Relaxed surfaces of RhCoS3 (R-3)

Miller indices refer to the conventional cell with roughly a = 5.8 Å, c = 15.4 Å. A slab's termination, or an adsorbate's site, needn't be the most stable one. Unless it was free, the lattice is the bulk crystal's, which may come from another functional.

A (01-12) slab (6 Co, 6 Rh and 18 S atoms), relaxed in r2SCAN:
30
Lattice="5.8183 0 0 0 6.1664 0 0 0 25.4328" pbc="T T F"
S 0.798 4.096 7.178
S 2.015 1.136 7.254
Co 0.107 2.069 7.845
Rh 2.796 5.14 7.751
S 4.023 3.23 8.448
S 4.701 0.288 8.466
Co 2.886 1.488 9.352
Rh 0.019 4.603 9.375
S 0.952 2.459 9.77
S 2.032 5.623 9.82
S 3.765 1.297 11.388
S 4.906 4.466 11.494
Rh 5.806 2.279 11.866
Co 2.931 5.398 11.875
S 1.145 0.434 12.704
S 1.764 3.664 12.729
Rh 2.922 1.819 13.567
Co 5.797 4.866 13.558
S 3.821 5.799 13.939
S 4.963 2.801 14.045
S 0.877 4.642 15.613
S 1.957 1.639 15.663
Co 0.024 2.61 16.081
Rh 2.89 5.661 16.058
S 4.705 0.868 16.985
S 4.026 3.81 16.966
Co 2.802 2.029 17.588
Rh 0.113 5.124 17.681
S 0.894 2.962 18.179
S 2.111 0.002 18.255

A (11-23) slab (10 Co, 10 Rh and 30 S atoms), relaxed in r2SCAN:
50
Lattice="6.1664 0 0 2.7449 9.6966 0 0 0 26.7983" pbc="T T F"
S 5.25 7.16 8.013
S 3.38 0.977 8.178
S 4.375 3.81 8.217
S 7.182 4.918 8.334
S 8.383 8.374 8.258
S 6.59 1.571 8.443
Rh 2.245 2.999 8.629
Rh 4.383 9.214 8.648
Co 7.122 6.928 8.926
Co 5.276 5.414 9.461
Co 4.83 2.123 9.691
S 2.871 2.662 10.712
S 3.637 6.109 10.746
Rh 2.337 8.119 10.75
S 5.785 3.727 10.898
S 4.467 9.106 10.852
Rh 1.797 4.625 10.99
S 6.63 6.667 10.997
S 4.735 0.453 11.205
Co 2.66 0.971 12.069
Co 4.869 7.344 12.247
S 2.821 7.914 13.077
Rh 5.684 3.621 13.241
S 0.902 1.67 13.251
S 1.676 4.644 13.29
S 3.872 2.215 13.547
S 5.844 8.938 13.509
Rh 5.257 0.264 13.558
S 4.698 5.668 13.721
Co 2.65 6.238 14.551
Co 2.115 2.914 14.729
S 6.206 3.432 15.594
S 7.056 6.915 15.801
Rh 5.723 8.957 15.808
S 5.156 0.159 15.9
S 3.053 4.476 15.946
Rh 5.183 5.463 16.048
S 1.904 1.223 16.086
S 3.882 7.473 16.052
Co 6.11 1.762 17.107
Co 8.41 8.168 17.338
Co 6.564 6.654 17.872
Rh 2.53 0.886 18.169
Rh 3.136 4.368 18.15
S 4.351 2.314 18.356
S 5.302 5.208 18.541
S 6.504 8.664 18.464
S 0.4 0.075 18.581
S 1.394 2.908 18.62
S 2.27 6.422 18.785

A (11-26) slab (12 Co, 12 Rh and 36 S atoms), relaxed in r2SCAN:
60
Lattice="8.478 0 0 -3.993 9.2528 0 0 0 25.6016" pbc="T T F"
S 5.513 2.304 7.386
S 3.403 5.701 7.596
S 3.227 9.031 7.594
S 0.061 1.48 7.789
S -1.407 4.893 8.138
S -2.604 7.9 8.421
Rh 4.823 4.131 8.545
S -0.006 9.001 8.461
Co 7.075 2.796 8.741
Rh 1.974 0.801 8.948
Co 5.77 0.779 9.001
Co 3.823 7.384 9.045
S 1.892 6.119 9.08
Rh -0.564 6.89 9.052
S 3.027 2.992 9.457
S 3.134 8.927 10.445
S 6.03 2.422 10.55
S 4.535 5.73 10.489
Rh -1.676 4.851 10.647
Co 2.395 4.724 10.76
Rh -0.18 1.679 11.021
Co 3.929 1.828 11.123
S 1.928 0.77 11.184
S 0.398 3.971 11.253
S -0.789 6.88 11.31
S 3.309 3.44 12.401
S 2.103 6.224 12.421
S 4.489 0.16 12.572
Co -1.6 8.47 12.631
Rh 2.633 8.476 12.64
S 6.449 4.56 13.03
Co 0.067 5.503 12.97
Rh 4.312 5.497 12.961
S 7.63 1.28 13.2
S 4.842 7.749 13.181
S 2.062 0.749 14.349
S -0.744 7.093 14.291
S 0.532 3.951 14.418
Co 7.009 2.892 14.479
Rh 2.64 3.041 14.581
Co -3.928 9.249 14.842
Rh 0.144 9.122 14.955
S 4.908 2.298 15.052
S 2.41 8.243 15.112
S 3.812 5.046 15.156
S -0.567 1.728 16.145
Rh -0.969 7.083 16.549
S 5.053 7.854 16.521
Co 5.169 3.941 16.601
Co 3.122 6.589 16.556
Rh 0.487 3.92 16.654
Co 3.863 1.925 16.861
Rh 6.115 0.59 17.057
S -1.526 4.972 17.14
S 1.071 6.073 17.181
S -0.126 9.08 17.464
S 2.399 3.241 17.813
S 3.718 4.942 18.008
S 3.542 8.272 18.005
S 5.425 2.416 18.216

A (01-15) slab (8 Co, 8 Rh and 24 S atoms), relaxed in r2SCAN:
40
Lattice="5.8183 0 0 2.9092 9.8624 0 0 0 25.2986" pbc="T T F"
S 6.637 3.472 7.153
S 3.783 2.094 8.064
Rh 2.672 4.184 8.107
S 1.993 6.333 8.63
S 0.902 0.735 8.773
Rh 5.703 2.84 9.152
S 4.709 5.007 9.274
Co 5.883 6.832 9.541
S 6.628 9.023 9.83
Co 2.732 1.273 9.857
S 1.975 3.409 10.163
Co 2.92 5.629 10.607
S 4.042 7.56 10.589
Rh 2.919 9.6 10.669
S 4.817 1.87 11.12
S 6.777 6.281 11.427
S 1.855 0.586 12.029
Rh 5.871 8.374 12.014
Co 2.962 2.551 12.147
S 3.746 4.631 12.422
S 7.891 9.074 12.877
Co 5.765 1.292 13.152
S 1.054 3.257 13.27
Rh 5.765 5.332 13.284
S 4.859 7.425 13.872
S 3.91 1.973 14.179
Rh 2.9 4.106 14.63
S 7.595 6.146 14.71
Co 2.899 8.077 14.692
S 0.934 0.434 15.136
Co 5.996 2.57 15.441
S 5.009 4.683 15.468
Co 5.754 6.873 15.758
S 6.927 8.699 16.025
Rh 3.025 1.004 16.146
S 2.007 3.109 16.526
S 3.825 7.373 16.668
S 4.945 1.749 17.234
Rh 3.146 9.522 17.192
S 2.09 0.371 18.145
